Relaxed structures from a DFT study of these cases:
- bis(dimethylamino)dimethylsilane adsorbed on amorphous Al2O3 with 7.2 OH per nm²
- the reaction O-H* + SiMe2(NMe2)2 → O-SiMe2(NMe2)* + HNMe2 (SiMe2(NMe2)2 = bis(dimethylamino)dimethylsilane) on amorphous Al2O3 with 7.2 OH per nm²
- the reaction SiMe2(NMe2)2 → SiMe2(NMe2)* + NMe2* (SiMe2(NMe2)2 = bis(dimethylamino)dimethylsilane) on amorphous Al2O3 with 7.2 OH per nm²

They can include metastable forms and reference structures, such as a clean host or a free molecule. Learned potentials proposed many of the starting structures, and made any amorphous part.

A slab (Al36C4H25NO61Si), relaxed in r2SCAN+rVV10 with the first 52 atoms held:
128
Lattice="10.3634 0 0 -0.0736 10.699 0 0 0 32.5" pbc="T T F"
H 0.559 4.656 6
H 9.607 0.713 6.198
H 5.632 10.403 6.731
O 0.467 5.129 6.828
O 9.748 10.666 6.761
H 9.216 6.821 7.071
O 5.081 10.394 7.52
H 5.85 3.325 7.611
H 1.074 0.032 7.696
O 8.667 6.339 7.703
O 9.895 2.857 7.856
O 7.309 9.059 7.923
O 7.394 1.112 8.008
O 5.21 2.731 8.013
O 2.407 3.369 8.13
Al 9.449 4.684 8.081
Al 1.776 5.05 8.104
O 2.843 6.349 8.106
Al 8.641 10.293 8.097
O 1.708 0.529 8.281
Al 1.059 2.227 8.485
Al 5.694 1.061 8.626
O 7.882 4.029 8.639
O 9.609 8.793 8.656
Al 8.473 2.212 8.85
Al 5.698 9.097 8.78
Al 8.071 7.672 8.858
O 3.776 9.044 9.201
Al 3.864 3.176 9.336
O 0.419 4.942 9.326
O 9.387 0.712 9.424
Al 3.141 7.388 9.432
O 4.031 1.361 9.509
O 6.329 7.542 9.528
Al 2.936 10.63 9.5
O 5.972 10.427 9.972
Al 6.879 4.149 10.114
O 0.801 2.328 10.245
O 5.134 4.168 10.174
Al 10.305 8.272 10.16
O 1.593 7.613 10.329
O 9.011 7.104 10.36
O 7.605 2.534 10.503
O 2.728 4.054 10.619
Al 0.226 0.58 10.739
O 4.096 6.629 10.674
Al 0.954 4.024 10.781
O 1.936 10.629 10.955
O 7.274 5.504 11.122
Al 5.875 6.843 11.183
O 9.971 9.604 11.252
Al 4.009 4.947 11.604
Al 5.901 10.111 11.643
Al 8.883 5.95 11.728
O 10.056 4.56 11.966
Al 8.018 1.82 12.089
Al 1.981 7.265 12.083
O 9.75 1.346 12.181
O 6.385 8.434 12.196
O 4.391 10.515 12.492
O 6.892 0.552 12.584
O 2.473 5.646 12.565
O 5.232 5.969 12.618
O 0.257 7.426 12.661
Al 2.554 10.387 12.685
O 4.511 3.562 12.76
Al 10.092 9.129 12.899
O 2.733 8.524 13.068
O 7.642 3.12 13.193
O 2.298 1.437 13.295
O 0.881 10.231 13.527
O 8.608 5.953 13.557
Al 0.403 1.22 13.667
Al 3.487 2.585 13.814
Al 6.011 3.314 13.776
Al 9.654 4.4 13.825
Al 7.067 8.452 13.882
Al 5.333 0.215 14.036
O 8.815 8.643 13.983
Al 2.272 5.347 14.304
Al 5.134 6.114 14.32
O 0.289 2.918 14.363
O 5.048 1.893 14.483
O 0.561 5.53 14.55
Al 9.948 7.053 14.463
H 1.243 3.256 14.66
O 9.358 0.919 14.794
O 2.611 3.725 14.798
O 6.487 7.112 14.835
O 6.584 9.936 14.779
O 6.002 4.671 14.918
O 3.492 6.554 14.878
Al 2.849 8.326 14.942
O 3.846 10.005 14.9
O 0.981 8.069 15.182
Al 7.575 5.592 15.315
O 8.68 4.14 15.371
Al 8.022 10.664 15.555
Al 9.131 2.467 15.758
H 0.704 8.621 15.924
H 3.841 10.116 15.865
O 8.946 6.82 15.975
O 7.5 1.61 16.127
O 3.082 8.597 16.694
H 6.878 1.815 16.824
O 8.604 9.745 16.886
H 0.302 4.782 17.128
O 9.918 2.234 17.284
H 6.261 7.484 17.293
H 2.858 7.888 17.296
N 7.283 5.62 17.391
H 5.218 6.059 17.368
H 0.402 2.623 17.491
H 9.115 10.293 17.488
H 6.205 3.834 17.622
Si 8.897 6.43 17.565
C 6.145 6.501 17.746
H 7.966 3.681 17.898
C 7.093 4.316 18.044
C 10.314 5.317 18.007
H 0.764 5.95 18.377
H 10.076 4.598 18.792
H 6.061 6.609 18.832
H 7.978 8.416 18.785
C 8.795 7.71 18.897
H 9.725 8.279 18.945
H 6.933 4.441 19.121
H 8.694 7.172 19.847

A slab (Al36H14O61), relaxed in r2SCAN+rVV10 with the first 52 atoms held:
111
Lattice="10.3634 0 0 -0.0736 10.699 0 0 0 32.5" pbc="T T F"
H 0.559 4.656 6
H 9.607 0.713 6.198
H 5.632 10.403 6.731
O 0.467 5.129 6.828
O 9.748 10.666 6.761
H 9.216 6.821 7.071
O 5.081 10.394 7.52
H 5.85 3.325 7.611
H 1.074 0.032 7.696
O 8.667 6.339 7.703
O 9.895 2.857 7.856
O 7.309 9.059 7.923
O 7.394 1.112 8.008
O 5.21 2.731 8.013
O 2.407 3.369 8.13
Al 9.449 4.684 8.081
Al 1.776 5.05 8.104
O 2.843 6.349 8.106
Al 8.641 10.293 8.097
O 1.708 0.529 8.281
Al 1.059 2.227 8.485
Al 5.694 1.061 8.626
O 7.882 4.029 8.639
O 9.609 8.793 8.656
Al 8.473 2.212 8.85
Al 5.698 9.097 8.78
Al 8.071 7.672 8.858
O 3.776 9.044 9.201
Al 3.864 3.176 9.336
O 0.419 4.942 9.326
O 9.387 0.712 9.424
Al 3.141 7.388 9.432
O 4.031 1.361 9.509
O 6.329 7.542 9.528
Al 2.936 10.63 9.5
O 5.972 10.427 9.972
Al 6.879 4.149 10.114
O 0.801 2.328 10.245
O 5.134 4.168 10.174
Al 10.305 8.272 10.16
O 1.593 7.613 10.329
O 9.011 7.104 10.36
O 7.605 2.534 10.503
O 2.728 4.054 10.619
Al 0.226 0.58 10.739
O 4.096 6.629 10.674
Al 0.954 4.024 10.782
O 1.936 10.629 10.955
O 7.274 5.504 11.122
Al 5.875 6.843 11.183
O 9.971 9.604 11.252
Al 4.009 4.947 11.604
Al 5.886 10.122 11.641
Al 8.893 5.934 11.701
O 10.055 4.546 11.953
Al 8.014 1.817 12.088
Al 1.986 7.267 12.083
O 9.743 1.331 12.209
O 6.372 8.449 12.191
O 4.388 10.533 12.499
O 6.888 0.552 12.578
O 2.475 5.649 12.569
O 5.233 5.972 12.622
O 0.262 7.419 12.66
Al 2.552 10.396 12.689
O 4.511 3.569 12.77
Al 10.095 9.122 12.898
O 2.73 8.533 13.065
O 7.629 3.125 13.177
O 2.307 1.429 13.322
O 8.61 5.926 13.511
O 0.876 10.227 13.533
Al 0.397 1.208 13.709
Al 3.492 2.588 13.832
Al 6.01 3.335 13.781
Al 9.672 4.359 13.809
Al 7.061 8.504 13.871
Al 5.346 0.234 14.042
O 8.812 8.62 13.964
O 0.304 2.916 14.341
Al 2.266 5.354 14.312
Al 5.124 6.143 14.326
O 5.071 1.912 14.497
O 0.546 5.513 14.534
Al 9.952 7.036 14.461
H 1.248 3.251 14.657
O 2.623 3.738 14.8
O 6.487 7.144 14.805
O 6.619 9.989 14.788
O 9.396 0.924 14.917
O 6.041 4.715 14.918
O 3.486 6.571 14.88
Al 2.839 8.338 14.937
O 3.883 9.991 14.902
Al 7.637 5.624 15.092
O 0.97 8.046 15.172
O 8.651 4.132 15.339
Al 8.05 10.646 15.65
Al 9.166 2.509 15.864
O 8.85 6.733 15.942
H 3.88 10.075 15.872
H 0.785 8.442 16.033
O 7.613 1.551 16.366
H 8.571 7.576 16.354
O 3.003 8.636 16.688
O 8.518 9.414 16.781
H 6.992 1.767 17.061
O 10.113 2.468 17.293
H 2.931 7.912 17.307
H 0.337 3.187 17.517
H 8.939 9.678 17.601

A slab (Al36C6H32N2O61Si), relaxed in r2SCAN+rVV10 with the first 52 atoms held:
138
Lattice="10.3634 0 0 -0.0736 10.699 0 0 0 32.5" pbc="T T F"
H 0.559 4.656 6
H 9.607 0.713 6.198
H 5.632 10.403 6.731
O 0.467 5.129 6.828
O 9.748 10.666 6.761
H 9.216 6.821 7.071
O 5.081 10.394 7.52
H 5.85 3.325 7.611
H 1.074 0.032 7.696
O 8.667 6.339 7.703
O 9.895 2.857 7.856
O 7.309 9.059 7.923
O 7.394 1.112 8.008
O 5.21 2.731 8.013
O 2.407 3.369 8.13
Al 9.449 4.684 8.081
Al 1.776 5.05 8.104
O 2.843 6.349 8.106
Al 8.641 10.293 8.097
O 1.708 0.529 8.281
Al 1.059 2.227 8.485
Al 5.694 1.061 8.626
O 7.882 4.029 8.639
O 9.609 8.793 8.656
Al 8.473 2.212 8.85
Al 5.698 9.097 8.78
Al 8.071 7.672 8.858
O 3.776 9.044 9.201
Al 3.864 3.176 9.336
O 0.419 4.942 9.326
O 9.387 0.712 9.424
Al 3.141 7.388 9.432
O 4.031 1.361 9.509
O 6.329 7.542 9.528
Al 2.936 10.63 9.5
O 5.972 10.427 9.972
Al 6.879 4.149 10.114
O 0.801 2.328 10.245
O 5.134 4.168 10.174
Al 10.305 8.272 10.16
O 1.593 7.613 10.329
O 9.011 7.104 10.36
O 7.605 2.534 10.503
O 2.728 4.054 10.619
Al 0.226 0.58 10.739
O 4.096 6.629 10.674
Al 0.954 4.024 10.782
O 1.936 10.629 10.955
O 7.274 5.504 11.122
Al 5.875 6.843 11.183
O 9.971 9.604 11.252
Al 4.009 4.947 11.604
Al 5.877 10.124 11.638
Al 8.894 5.927 11.701
O 10.079 4.571 11.958
Al 8.009 1.819 12.095
Al 2.006 7.279 12.086
O 9.72 1.288 12.214
O 6.362 8.456 12.191
O 4.379 10.568 12.486
O 6.869 0.554 12.588
O 2.488 5.646 12.586
O 5.237 5.97 12.62
O 0.303 7.451 12.688
Al 2.55 10.422 12.686
O 4.505 3.576 12.762
Al 10.111 9.156 12.902
O 2.762 8.548 13.056
O 7.603 3.116 13.185
O 2.295 1.478 13.312
O 8.641 5.949 13.509
O 0.907 10.252 13.525
Al 0.384 1.237 13.737
Al 3.512 2.576 13.801
Al 6.006 3.369 13.787
Al 9.724 4.376 13.845
Al 7.075 8.531 13.864
O 8.823 8.635 13.943
Al 5.364 0.259 14.014
O 0.103 2.873 14.334
Al 2.276 5.4 14.324
Al 5.136 6.169 14.321
O 5.072 1.929 14.504
Al 9.976 7.065 14.455
O 0.579 5.534 14.58
O 6.495 7.172 14.8
O 6.595 9.995 14.79
O 2.867 3.834 14.886
O 6.043 4.746 14.922
O 3.503 6.609 14.875
Al 2.859 8.378 14.925
O 3.862 10.039 14.888
O 9.486 0.775 15.039
Al 7.658 5.673 15.093
O 1.005 8.073 15.186
O 8.639 4.211 15.382
Al 9.198 2.524 15.682
Al 8.004 10.664 15.692
H 2.524 3.405 15.773
O 8.864 6.816 15.934
H 3.871 10.161 15.852
H 0.886 8.304 16.116
O 7.569 1.657 16.174
H 8.569 7.71 16.264
H 6.76 2.044 16.512
O 3.044 8.614 16.696
O 2.211 2.616 16.938
N 8.316 9.411 16.993
H 1.187 2.559 17.09
H 4.898 0.914 17.188
O 10.084 2.554 17.23
H -0.02 9.96 17.156
H 4.361 5.703 17.312
H 3.099 7.837 17.252
H 6.288 8.9 17.259
H 6.326 4.175 17.594
H 9.86 3.311 17.776
H 2.768 5.129 17.818
C 7.209 8.979 17.841
C 9.547 9.524 17.766
H 3.573 0.01 17.935
C 4.237 0.871 18.061
N 4.334 3.771 18.144
C 3.829 5.126 18.081
H 9.881 8.54 18.133
Si 3.249 2.439 18.218
H 7.411 7.989 18.28
C 5.752 3.721 18.416
H 6.091 2.692 18.542
H 9.431 10.173 18.648
H 7.029 9.668 18.681
H 4.86 0.672 18.936
H 3.945 5.658 19.037
H 6.014 4.263 19.336
H 1.409 1.637 19.669
C 2.177 2.412 19.743
H 1.665 3.369 19.877
H 2.765 2.225 20.643
